Relaxed surfaces of SnMn3 (Fm-3m)

Miller indices refer to the conventional cell with roughly a = 6.3 Å. A slab's termination, or an adsorbate's site, needn't be the most stable one. Unless it was free, the lattice is the bulk crystal's, which may come from another functional.

A (110) slab (15 Mn and 5 Sn atoms, net moment 19.7 μB), relaxed in r2SCAN:
20
Lattice="4.5215 0 0 0 6.3943 0 0 0 23.3229" pbc="T T F"
Sn 0 0 6.694
Mn 2.261 1.59 7.086
Mn 2.261 4.805 7.086
Mn 0 3.197 7.294
Mn 0 1.476 9.268
Mn 0 4.918 9.268
Sn 2.261 3.197 9.408
Mn 2.261 0 9.492
Sn 0 0 11.661
Mn 2.261 1.63 11.661
Mn 0 3.197 11.661
Mn 2.261 4.765 11.661
Mn 2.261 0 13.831
Sn 2.261 3.197 13.915
Mn 0 1.476 14.055
Mn 0 4.918 14.055
Mn 0 3.197 16.029
Mn 2.261 1.59 16.237
Mn 2.261 4.805 16.237
Sn 0 0 16.629

A (311) slab (36 Mn and 12 Sn atoms, net moment 44.5 μB), relaxed in r2SCAN with the first 18 atoms held:
48
Lattice="7.8314 0 0 2.6105 8.658 0 0 0 25.8478" pbc="T T F"
Sn 1.305 1.968 10.996
Sn 2.61 6.297 10.996
Mn 6.526 2.755 11.478
Mn 7.831 7.084 11.478
Mn 3.916 3.542 11.96
Mn 5.221 7.871 11.96
Mn 0 0 12.442
Mn 1.305 4.329 12.442
Sn 5.221 0.787 12.924
Sn 6.526 5.116 12.924
Mn 2.61 1.574 13.406
Mn 3.916 5.903 13.406
Mn 7.831 2.361 13.888
Mn 9.137 6.69 13.888
Mn 5.221 3.148 14.37
Mn 6.526 7.477 14.37
Sn 2.61 3.935 14.852
Sn 3.916 8.264 14.852
Mn 1.354 4.311 7.232
Sn 2.812 8.608 7.191
Mn 5.369 0.748 7.823
Mn 3.829 5.964 8.146
Mn 2.518 1.591 8.158
Mn 7.767 2.336 8.607
Mn 9.15 6.731 8.607
Sn 6.472 7.278 8.689
Sn 5.157 3.319 8.806
Mn 2.515 3.965 9.5
Mn 4.075 8.228 9.642
Mn 7.732 4.753 9.774
Mn 6.657 0.345 10.082
Mn 3.996 1.094 10.407
Mn 5.255 5.538 10.496
Mn 6.492 0.365 15.351
Mn 7.751 4.809 15.441
Mn 5.09 5.558 15.766
Mn 4.015 1.151 16.074
Mn 2.451 6.333 16.206
Mn 1.4 1.938 16.348
Sn 6.591 2.584 17.042
Mn 3.98 3.567 17.241
Sn 7.885 7.283 17.158
Mn 5.208 7.83 17.241
Mn 1.398 4.313 17.69
Mn 2.697 8.598 17.702
Mn 6.378 5.155 18.025
Mn 2.562 1.592 18.615
Sn 3.714 5.953 18.656

A (331) slab (42 Mn and 14 Sn atoms, net moment 55 μB), relaxed in r2SCAN with the first 22 atoms held:
56
Lattice="4.5215 0 0 0 19.7086 0 0 0 24.5487" pbc="T T F"
Mn 2.261 8.817 10.441
Mn 0 18.671 10.441
Sn 0 7.261 10.807
Sn 2.261 17.115 10.807
Mn 2.261 5.705 11.174
Mn 0 15.559 11.174
Mn 0 4.149 11.541
Mn 2.261 14.004 11.541
Mn 2.261 2.593 11.908
Mn 0 12.448 11.908
Sn 0 1.037 12.274
Sn 2.261 10.892 12.274
Mn 0 9.336 12.641
Mn 2.261 19.19 12.641
Mn 2.261 7.78 13.008
Mn 0 17.634 13.008
Mn 0 6.224 13.375
Mn 2.261 16.078 13.375
Sn 2.261 4.668 13.741
Sn 0 14.522 13.741
Mn 0 3.112 14.108
Mn 2.261 12.966 14.108
Mn 0 2.876 7.38
Sn 0 19.54 7.527
Sn 2.261 9.609 7.586
Mn 2.261 1.36 7.713
Mn 0 11.107 7.775
Mn 0 8.157 8.138
Mn 2.261 18.078 8.152
Mn 2.261 6.785 8.722
Mn 0 5.306 8.753
Mn 2.261 15.139 8.802
Mn 0 16.647 8.758
Sn 0 13.562 9.12
Sn 2.261 3.711 9.171
Mn 2.261 11.865 9.545
Mn 0 1.937 9.71
Mn 2.261 0.454 10.205
Mn 0 10.356 10.248
Mn 2.261 1.621 14.344
Mn 0 11.427 14.3
Mn 0 0.138 14.839
Mn 2.261 9.918 15.004
Sn 0 8.221 15.429
Sn 2.261 18.072 15.378
Mn 2.261 6.644 15.747
Mn 0 5.136 15.791
Mn 2.261 14.998 15.826
Mn 0 16.478 15.795
Mn 2.261 3.705 16.397
Mn 0 13.626 16.411
Mn 2.261 0.714 16.836
Mn 0 10.676 16.774
Sn 0 2.244 17.022
Sn 2.261 12.174 16.963
Mn 0 18.908 17.169

A (210) slab (48 Mn and 16 Sn atoms, net moment 63.7 μB), relaxed in r2SCAN:
64
Lattice="6.3943 0 0 0 14.2981 0 0 0 25.7185" pbc="T T F"
Sn 0 14.281 7.043
Mn 3.197 0.041 7.115
Sn 3.197 2.799 7.739
Mn 1.613 5.059 7.839
Mn 4.781 5.059 7.839
Mn 1.715 12.159 7.762
Mn 4.68 12.159 7.762
Mn 0 2.726 8.203
Sn 0 10.097 8.628
Mn 1.724 7.893 8.938
Mn 4.67 7.893 8.938
Mn 3.197 10.201 8.925
Mn 1.702 0.789 9.159
Mn 4.692 0.789 9.159
Mn 3.197 5.865 9.919
Mn 0 13.018 9.911
Sn 0 5.864 10.005
Sn 3.197 12.893 10.127
Mn 1.677 3.501 10.213
Mn 4.717 3.501 10.213
Mn 1.461 10.88 11.005
Mn 4.934 10.88 11.005
Mn 3.197 1.421 11.328
Sn 0 1.506 11.302
Mn 0 8.544 11.294
Sn 3.197 8.652 11.326
Mn 1.648 6.479 12.213
Mn 4.746 6.479 12.213
Mn 1.536 13.654 12.206
Mn 4.858 13.654 12.206
Sn 3.197 4.161 12.449
Mn 0 4.211 12.57
Mn 3.197 11.517 13.149
Sn 0 11.567 13.269
Mn 1.661 2.074 13.513
Mn 4.733 2.074 13.513
Mn 1.549 9.249 13.506
Mn 4.845 9.249 13.506
Mn 0 0.009 14.391
Sn 0 7.076 14.393
Mn 3.197 7.184 14.425
Sn 3.197 14.222 14.416
Mn 1.736 4.848 14.714
Mn 4.658 4.848 14.714
Mn 1.52 12.227 15.506
Mn 4.874 12.227 15.506
Sn 0 2.834 15.592
Sn 3.197 9.864 15.713
Mn 3.197 2.71 15.808
Mn 0 9.863 15.8
Mn 1.495 0.641 16.56
Mn 4.899 0.641 16.56
Mn 0 5.527 16.794
Mn 1.473 7.835 16.781
Mn 4.921 7.835 16.781
Sn 3.197 5.631 17.091
Mn 3.197 13.002 17.515
Mn 1.584 10.669 17.88
Mn 4.81 10.669 17.88
Mn 1.483 3.569 17.957
Mn 4.912 3.569 17.957
Sn 0 12.929 17.98
Mn 0 1.389 18.604
Sn 3.197 1.447 18.675

A (100) slab (48 Mn and 16 Sn atoms, net moment 60.6 μB), relaxed in r2SCAN:
64
Lattice="9.0429 0 0 4.5215 9.0429 0 0 0 27.0687" pbc="T T F"
Mn 6.87 4.83 7.172
Mn 11.188 4.84 7.164
Mn 9.028 6.689 7.328
Sn 4.506 3.41 7.494
Mn 4.506 6.206 7.797
Sn 9.007 0.048 8.404
Sn 4.504 0.032 8.648
Mn 2.114 2.288 8.749
Mn 11.255 7.069 8.744
Mn 6.899 2.294 8.762
Sn 9.034 4.277 8.826
Mn 6.807 7.049 8.764
Mn 3.115 4.697 9.711
Mn 5.889 4.701 9.711
Mn 4.522 2.29 10.199
Mn 2.155 0.095 10.338
Mn 9.057 6.736 10.283
Mn 6.83 0.094 10.372
Mn 9.021 1.993 10.397
Mn 4.495 7.022 10.37
Sn 2.29 2.508 11.795
Sn 6.736 2.545 11.828
Mn 9.039 4.515 11.811
Sn 11.297 6.727 11.926
Sn 6.776 6.761 11.874
Mn 9 8.974 11.851
Mn 4.507 4.573 11.991
Mn 4.513 8.958 12.121
Mn 6.718 0.133 13.403
Mn 4.48 2.173 13.421
Mn 9.072 2.265 13.395
Mn 2.281 0.117 13.481
Mn 6.801 4.649 13.622
Mn 11.252 4.557 13.648
Mn 4.563 6.689 13.64
Mn 8.999 6.705 13.563
Mn 11.289 6.907 14.923
Sn 9.026 0.095 15.117
Mn 6.774 2.249 15.053
Sn 4.504 0.062 15.17
Mn 2.242 2.308 15.232
Sn 4.545 4.277 15.215
Sn 8.99 4.314 15.248
Mn 6.802 6.892 15.192
Mn 11.303 4.83 16.646
Mn 4.45 6.728 16.671
Mn 9.126 6.728 16.706
Mn 11.307 8.843 16.673
Mn 2.224 0.087 16.76
Mn 6.759 4.532 16.844
Mn 5.391 2.122 17.332
Mn 8.166 2.126 17.332
Sn 2.247 2.546 18.217
Mn 4.381 4.529 18.281
Mn 9.166 4.534 18.294
Mn 4.547 8.796 18.3
Mn 8.995 8.816 18.279
Sn 6.776 6.791 18.396
Sn 11.317 6.774 18.639
Mn 6.774 0.617 19.246
Sn 6.775 3.412 19.549
Mn 2.253 0.133 19.716
Mn 4.411 1.993 19.872
Mn 9.135 1.982 19.88
